Relaxed structures from a DFT study of AlMe3 adsorbed on bare 4H-SiC(11-20)

They can include metastable forms and reference structures, such as a clean host or a free molecule. Learned potentials proposed many of the starting structures, and made any amorphous part.

A slab (AlC59H9Si56), relaxed in r2SCAN+rVV10 with the first 48 atoms held:
125
Lattice="10.6518 0 0 0 10.0683 0 0 0 30" pbc="T T F"
C 5.322 3.176 5
C 10.648 3.176 5
C 0.009 8.21 5
C 5.334 8.21 5
C 3.58 0.685 5.093
C 8.906 0.686 5.093
C 1.751 5.72 5.093
C 7.077 5.72 5.093
Si 0.177 4.915 5.233
Si 5.503 4.915 5.233
Si 5.154 9.95 5.233
Si 10.48 9.95 5.233
Si 3.742 2.418 5.278
Si 9.068 2.418 5.278
Si 1.589 7.452 5.278
Si 6.915 7.453 5.278
Si 2.654 0.008 6.533
Si 7.98 0.009 6.532
C 0.896 0.635 6.545
C 6.222 0.635 6.545
Si 0.884 2.519 6.497
Si 6.21 2.519 6.497
Si 2.677 5.043 6.533
Si 8.003 5.043 6.533
C 4.435 5.669 6.545
C 9.761 5.669 6.545
Si 4.447 7.553 6.497
Si 9.773 7.553 6.497
C 2.646 3.164 6.559
C 7.971 3.164 6.558
C 2.685 8.198 6.559
C 8.011 8.198 6.559
C 3.536 0.614 8.109
C 8.862 0.615 8.109
Si 3.553 2.506 8.117
Si 8.879 2.507 8.117
C 0.009 3.133 8.095
C 5.335 3.133 8.095
Si 0.018 5.021 8.114
Si 5.344 5.021 8.114
C 1.795 5.648 8.109
C 7.121 5.649 8.109
Si 1.778 7.54 8.117
Si 7.104 7.542 8.118
C 5.322 8.167 8.096
C 10.648 8.167 8.095
Si 5.313 10.055 8.114
Si 10.639 10.055 8.114
C 0.886 0.617 9.643
C 6.214 0.618 9.644
Si 0.883 2.512 9.642
Si 6.211 2.51 9.643
C 2.66 3.143 9.643
C 7.986 3.146 9.647
Si 2.667 5.029 9.643
C 4.445 5.651 9.64
Si 4.452 7.548 9.643
Si 9.769 7.547 9.645
C 2.673 8.176 9.641
Si 2.664 10.063 9.642
Si 7.988 10.059 9.644
Si 7.994 5.034 9.653
C 9.771 5.651 9.65
C 7.994 8.174 9.653
C 3.542 0.614 11.174
C 8.86 0.611 11.182
Si 3.558 2.504 11.167
Si 8.88 2.503 11.172
C 0.008 3.133 11.19
C 5.34 3.13 11.194
Si 0.015 5.022 11.185
Si 5.345 5.018 11.163
C 1.792 5.648 11.177
C 7.117 5.653 11.201
Si 1.775 7.541 11.165
Si 7.11 7.552 11.207
C 5.328 8.17 11.184
C 10.645 8.164 11.193
Si 5.318 10.055 11.175
Si 10.637 10.051 11.169
Si 2.656 0.005 12.743
C 0.904 0.635 12.728
C 2.653 3.165 12.721
C 7.975 3.165 12.739
Si 2.678 5.044 12.746
C 4.438 5.677 12.714
C 2.689 8.195 12.708
C 6.222 0.629 12.757
Si 0.892 2.516 12.777
Si 6.214 2.511 12.796
Si 7.999 5.044 12.759
C 9.76 5.666 12.772
Si 4.454 7.563 12.773
Si 9.767 7.558 12.797
C 7.998 8.179 12.762
Si 7.98 10.057 12.759
Si 3.736 2.413 14.009
Si 9.095 2.41 13.997
Si 5.467 4.918 14.014
Si 1.614 7.451 13.997
Si 10.503 9.949 14.043
Si 0.188 4.912 14.09
Si 5.134 9.915 14.051
C 3.573 0.683 14.188
C 8.927 0.683 14.185
C 1.768 5.717 14.189
C 0.023 3.163 14.28
C 5.316 3.185 14.294
C 7.075 5.682 14.268
Si 7.025 7.574 14.282
C 0.039 8.213 14.283
C 5.315 8.181 14.255
H 10.231 5.861 15.928
C 7.774 8.073 15.944
H 7.724 9.164 16.011
Al 7.66 5.4 16.124
H 8.829 7.823 16.071
C 9.559 5.29 16.602
H 9.971 4.29 16.739
H 7.164 7.707 16.784
H 5.352 5.624 17.226
H 6.044 4.043 17.545
C 6.286 5.107 17.47
H 9.697 5.827 17.55
H 6.593 5.44 18.465
